Relaxed surfaces of CsPO2N2H4 (P43212)

Miller indices refer to the conventional cell with roughly a = 5.7 Å, c = 15.7 Å. A slab's termination, or an adsorbate's site, needn't be the most stable one. Unless it was free, the lattice is the bulk crystal's, which may come from another functional.

A (001) slab (4 Cs, 16 H, 8 N, 8 O and 4 P atoms), relaxed in r2SCAN:
40
Lattice="5.6031 0 0 0 5.6031 0 0 0 31.4798" pbc="T T F"
H 4.282 1.42 7.948
N 4.884 1.679 8.713
H 4.819 2.667 8.939
O 4.758 4.798 9.314
P 5.033 0.535 9.934
Cs 1.95 3.558 10.014
O 0.75 0.774 10.625
H 2.897 0.724 10.855
N 3.872 0.771 11.144
H 4.03 1.624 11.68
H 4.377 4.417 12.055
N 4.525 3.571 12.608
H 5.495 3.534 12.912
O 2.032 3.628 13.136
Cs 0.776 0.806 13.805
P 3.356 3.383 13.811
O 3.602 2.057 14.478
H 3.495 5.519 14.722
N 3.528 4.546 15.022
H 4.373 4.394 15.574
H 1.571 4.011 15.906
N 0.726 3.858 16.458
H 0.694 2.885 16.758
O 0.8 0.745 17.002
Cs 3.577 1.995 17.674
P 0.554 5.022 17.669
O 4.833 4.777 18.344
H 2.694 4.871 18.567
N 1.723 4.834 18.872
H 1.575 3.988 19.424
H 1.228 1.177 19.8
N 1.07 2.03 20.336
H 0.095 2.077 20.625
O 3.551 2.027 20.855
P 2.231 2.267 21.545
Cs 4.752 4.846 21.465
O 1.956 3.607 22.166
H 2.017 0.134 22.541
N 2.082 1.122 22.767
H 1.48 1.381 23.532

A (101) slab (8 Cs, 32 H, 16 N, 16 O and 8 P atoms), relaxed in r2SCAN:
80
Lattice="5.6031 0 0 0 16.4368 0 0 0 30.0617" pbc="T T F"
H 1.337 8.072 8.258
H 0.67 11.16 8.405
H 2.579 4.325 8.97
N 1.615 8.301 9.203
H 2.607 8.537 9.214
N 1.01 11.005 9.346
H 1.119 3.706 9.376
H 2.014 11.154 9.353
O 4.795 9.171 9.464
N 2.077 3.816 9.687
P 0.587 9.451 9.914
H 1.215 6.632 10.598
P 2.18 4.64 11.185
O 3.546 5.251 11.236
H 0.067 5.58 11.192
N 1.043 5.868 11.254
Cs 2.005 0.845 11.354
O 0.924 9.454 11.381
O 1.792 3.629 12.237
Cs 3.642 8.315 12.215
Cs 0.761 12.288 12.495
O 4.726 0.723 12.559
N 3.834 14.833 13.256
H 2.861 15.122 13.344
H 0.747 8.87 13.413
H 1.571 5.973 13.541
O 3.629 11.286 13.477
O 0.727 15.352 13.49
P 4.986 16.033 13.522
Cs 4.704 3.816 13.687
H 3.987 14.014 13.844
H 1.98 2.687 14.225
N 0.763 8.813 14.43
N 1.726 6.197 14.523
H 2.695 6.486 14.644
O 4.839 6.747 14.663
H 1.602 9.277 14.781
H 1.163 1.437 14.948
P 3.37 11.451 14.946
N 1.999 2.022 14.995
N 4.8 0.278 15.067
H 3.964 0.863 15.114
P 0.569 7.285 15.115
H 4.403 9.46 15.281
O 2.037 11.99 15.399
H 5.497 12.251 15.417
N 4.527 12.539 15.539
N 3.565 9.923 15.632
H 4.782 16.05 15.837
H 1.186 4.722 16.218
Cs 1.903 14.92 16.375
P 2.184 2.704 16.54
H 4.373 12.763 16.521
O 3.528 3.385 16.572
O 0.827 7.451 16.585
H 3.548 9.866 16.649
H 0.06 3.615 16.717
N 1.032 3.903 16.806
O 1.925 1.577 17.503
Cs 3.563 6.449 17.567
Cs 0.84 10.422 17.847
O 4.593 15.107 17.825
Cs 4.807 1.455 18.708
O 3.725 9.282 18.681
N 3.844 12.869 18.808
O 0.745 13.485 18.825
H 2.868 13.156 18.87
P 4.982 14.097 18.877
H 4.016 12.105 19.464
P 3.389 9.285 20.147
N 4.879 14.921 20.375
O 1.993 9.565 20.597
H 4.815 7.582 20.709
N 3.812 7.732 20.716
H 3.92 15.031 20.686
H 5.408 10.199 20.848
N 4.417 10.435 20.859
H 5.381 14.412 21.092
H 3.472 7.577 21.656
H 4.138 10.665 21.804

A (102) slab (12 Cs, 48 H, 24 N, 24 O and 12 P atoms), relaxed in r2SCAN:
120
Lattice="5.6031 0 0 0 19.088 0 0 0 30.9007" pbc="T T F"
H 2.562 5.289 8.269
H 1.098 4.594 8.492
H 1.514 8.784 8.64
N 2.064 4.585 8.801
H 0.593 11.654 9.285
Cs 0.782 15.332 9.44
Cs 2.03 1.29 9.518
N 1.753 8.862 9.619
H 2.723 9.169 9.705
O 4.853 9.338 9.942
O 3.646 14.169 9.935
N 0.774 11.391 10.245
P 2.199 4.922 10.477
H 1.267 6.995 10.513
P 0.584 9.726 10.493
H 1.695 11.725 10.537
O 4.757 0.824 10.623
O 3.57 5.482 10.687
N 3.833 17.501 10.715
H 0.095 5.84 10.76
N 1.073 6.078 10.924
H 2.868 17.778 10.887
O 0.736 17.904 11.037
H 4.309 11.81 11.05
H 3.969 16.562 11.089
O 1.82 3.642 11.185
P 5.007 18.577 11.269
P 3.383 13.866 11.383
N 3.525 12.202 11.569
O 0.885 9.498 11.953
O 2.056 14.282 11.972
H 5.517 14.439 12.112
N 4.548 14.697 12.288
Cs 3.62 8.171 12.465
H 3.522 11.84 12.52
Cs 4.746 3.492 12.628
H 2.021 2.191 12.761
N 4.86 18.842 12.933
H 1.152 0.83 13.142
H 1.588 5.611 13.133
H 4.032 0.306 13.157
N 2.014 1.348 13.333
H 4.369 14.622 13.291
H 4.882 18.022 13.536
H 0.73 8.405 13.799
Cs 0.807 11.996 13.767
Cs 1.986 16.828 13.809
N 1.738 5.543 14.14
H 2.709 5.777 14.345
O 4.851 6.023 14.422
O 3.638 10.779 14.433
N 0.765 8.079 14.764
P 2.212 1.619 14.994
P 0.578 6.422 15.006
O 3.549 2.28 15.187
H 1.229 3.665 15.209
H 1.613 8.434 15.208
O 4.746 16.659 15.238
N 3.866 14.237 15.341
H 0.088 2.47 15.422
H 2.889 14.487 15.479
N 1.065 2.72 15.559
O 1.945 0.298 15.663
H 4.415 8.523 15.693
H 4.031 13.292 15.692
O 0.748 14.677 15.713
P 3.379 10.535 15.895
P 5.013 15.337 15.907
N 3.567 8.878 16.137
O 0.836 6.178 16.468
O 2.05 10.934 16.479
H 5.51 11.18 16.556
N 4.54 11.414 16.761
Cs 4.788 0.129 17.092
Cs 3.609 4.96 17.134
H 3.531 8.552 17.102
H 2.08 18.023 17.365
H 1.567 2.335 17.609
N 4.815 15.609 17.568
H 1.23 16.65 17.744
H 4.39 11.346 17.767
H 3.954 16.127 17.759
N 2.058 17.203 17.968
H 4.822 14.765 18.139
Cs 1.944 13.464 18.273
H 0.72 5.116 18.381
Cs 0.818 8.785 18.435
N 1.746 2.259 18.613
H 2.716 2.518 18.789
O 4.857 2.675 18.929
O 3.686 7.459 18.948
N 0.723 4.755 19.332
P 0.581 3.091 19.518
P 2.206 17.468 19.632
O 4.622 13.314 19.716
H 1.167 0.395 19.812
H 1.508 5.147 19.85
O 3.537 18.141 19.864
N 3.875 10.879 19.977
H 0.067 18.266 20.013
H 2.897 11.117 20.141
O 0.768 11.474 20.214
N 1.031 18.544 20.186
O 1.955 16.133 20.277
H 4.497 5.231 20.364
P 3.385 7.23 20.407
H 4.069 9.961 20.388
P 5 12.035 20.424
N 3.576 5.566 20.656
O 0.844 2.788 20.966
O 2.051 7.618 20.959
H 5.524 7.788 21.195
N 4.555 8.095 21.282
Cs 4.831 15.667 21.382
Cs 3.584 1.624 21.46
H 3.395 5.302 21.616
N 4.866 12.372 22.1
H 4.316 8.173 22.261
H 3.899 12.362 22.408
H 5.363 11.668 22.632

A (205) slab (20 Cs, 80 H, 40 N, 40 O and 20 P atoms), relaxed in r2SCAN:
200
Lattice="5.6031 0 0 0 41.7128 0 0 0 29.3954" pbc="T T F"
H 2.549 8.448 8.098
H 1.081 7.751 8.271
Cs 0.718 40.979 8.458
N 2.05 7.7 8.565
O 3.592 39.666 8.85
Cs 2.01 4.342 8.979
H 1.528 11.959 8.967
H 4.019 37.199 9.695
N 3.836 1.281 9.94
N 1.767 11.923 9.949
H 0.634 14.735 9.912
O 4.74 3.702 9.983
H 2.87 1.562 10.095
H 2.736 12.222 10.066
H 3.957 0.328 10.286
O 0.735 1.686 10.283
P 2.205 7.872 10.264
O 4.868 12.368 10.312
P 3.3 39.296 10.275
H 2.612 27.562 10.352
N 3.436 37.629 10.395
O 3.585 8.39 10.516
Cs 0.806 18.418 10.492
H 1.136 26.87 10.479
P 5.002 2.335 10.551
H 0.116 8.793 10.649
H 1.313 9.949 10.557
O 1.818 6.528 10.841
N 1.098 8.987 10.838
N 0.794 14.373 10.844
N 2.098 26.809 10.794
P 0.596 12.692 10.912
O 3.682 17.234 10.862
O 1.971 39.701 10.871
Cs 2.034 23.463 11.128
H 5.424 39.849 11.054
H 1.709 14.673 11.186
H 1.531 31.016 11.177
N 4.451 40.077 11.246
H 3.529 37.181 11.305
H 4.343 14.753 11.689
N 3.845 20.467 11.989
H 0.631 33.786 12.114
N 4.855 2.504 12.229
Cs 4.748 6.259 12.249
N 3.55 15.078 12.241
H 3.982 19.486 12.235
H 2.879 20.717 12.189
O 4.757 22.875 12.203
N 1.77 30.98 12.159
H 4.272 39.937 12.243
H 2.026 4.942 12.297
O 0.892 12.304 12.338
P 3.402 16.748 12.256
H 2.738 31.278 12.277
O 0.745 20.838 12.368
H 4.024 3.037 12.485
H 1.155 3.551 12.538
P 2.218 26.95 12.499
O 4.87 31.418 12.526
Cs 0.82 37.433 12.634
Cs 3.627 10.976 12.712
P 5.013 21.471 12.675
H 4.88 1.65 12.784
N 2.016 4.046 12.783
O 3.591 27.468 12.787
H 1.3 29.016 12.783
Cs 1.981 0.422 12.944
O 2.066 17.093 12.872
H 0.115 27.845 12.876
H 1.593 8.343 12.952
O 1.824 25.598 13.05
N 0.79 33.428 13.047
H 3.538 14.6 13.141
H 5.522 17.223 13.072
N 1.095 28.053 13.066
P 0.598 31.746 13.121
O 3.663 36.255 13.062
N 4.554 17.469 13.272
H 1.705 33.729 13.387
N 1.764 8.145 13.938
H 4.346 33.786 13.893
H 0.739 11.024 14.048
H 2.733 8.377 14.154
O 4.879 8.533 14.294
H 4.368 17.263 14.255
N 3.839 39.459 14.279
O 4.74 0.158 14.386
N 4.852 21.521 14.363
N 3.555 34.11 14.449
P 2.199 4.161 14.463
Cs 0.828 14.634 14.477
Cs 4.759 25.276 14.463
O 0.896 31.365 14.548
P 3.401 35.776 14.466
H 4.001 38.484 14.536
H 2.868 39.7 14.465
H 4.018 22.041 14.64
H 2.039 24.038 14.564
O 3.531 4.81 14.73
O 0.729 39.844 14.665
O 3.698 13.29 14.847
H 4.841 20.616 14.832
H 1.216 22.613 14.756
H 0.066 4.955 14.931
H 1.2 6.17 14.859
P 0.599 8.878 14.93
N 0.753 10.545 14.947
Cs 1.958 19.379 14.932
Cs 3.63 30.02 14.918
P 5.001 40.494 14.932
O 1.939 2.783 15.01
N 2.05 23.133 15.032
N 1.038 5.196 15.117
H 1.567 27.391 15.141
O 2.078 36.122 15.102
H 5.534 36.277 15.242
H 3.541 33.63 15.347
H 1.544 10.869 15.502
N 4.566 36.51 15.457
H 4.507 10.925 16.008
N 1.752 27.185 16.124
O 0.861 8.399 16.333
N 3.591 11.227 16.348
P 3.399 12.908 16.274
N 3.896 16.602 16.329
O 4.626 19.056 16.346
H 2.721 27.431 16.324
H 0.736 30.055 16.254
H 4.394 36.311 16.444
Cs 4.783 2.52 16.452
H 2.917 16.809 16.52
O 4.868 27.561 16.524
H 2.078 1.291 16.611
H 4.102 15.638 16.612
O 0.79 17.186 16.609
N 4.818 40.608 16.612
P 2.212 23.184 16.72
Cs 0.826 33.679 16.683
Cs 3.622 7.221 16.761
O 2.068 13.237 16.87
P 5.019 17.704 16.896
H 3.957 41.103 16.858
H 1.222 41.617 16.911
O 3.547 23.816 17.027
H 5.54 13.376 17.118
P 0.6 27.907 17.139
O 3.693 32.35 17.058
Cs 1.946 38.396 17.146
H 4.828 39.712 17.099
N 2.054 0.438 17.166
H 1.471 4.717 17.152
N 4.571 13.675 17.237
O 1.956 21.78 17.192
H 0.077 23.937 17.206
H 1.18 25.168 17.16
N 0.748 29.577 17.154
H 3.432 10.868 17.282
N 1.044 24.188 17.406
H 1.541 29.901 17.706
N 1.649 4.578 18.149
H 0.728 7.474 18.09
H 4.332 13.639 18.219
H 4.511 29.982 18.209
H 2.623 4.806 18.341
Cs 4.836 21.191 18.267
O 4.773 4.953 18.524
O 0.881 27.42 18.534
P 3.398 31.963 18.484
N 4.9 17.846 18.601
N 3.595 30.282 18.552
N 3.9 35.667 18.558
O 4.62 38.126 18.555
H 2.918 35.862 18.747
P 2.201 0.606 18.844
H 4.115 34.705 18.838
H 3.938 17.785 18.916
Cs 3.608 26.237 18.904
O 0.784 36.264 18.879
N 0.635 7.025 19
H 5.413 17.092 19.043
O 3.537 1.256 19.113
H 1.156 2.613 19.11
P 0.499 5.358 19.12
O 2.067 32.286 19.083
P 5.007 36.782 19.131
H 0.068 1.38 19.301
H 5.538 32.432 19.329
N 4.569 32.731 19.447
O 1.938 40.952 19.412
N 1.035 1.66 19.456
H 3.435 29.92 19.483
H 1.218 7.455 19.701
H 4.329 32.695 20.428
Cs 4.811 40.312 20.416
O 0.79 4.988 20.546
N 4.852 36.955 20.831
Cs 3.519 3.675 20.937
H 3.882 36.903 21.125
H 5.351 36.206 21.297
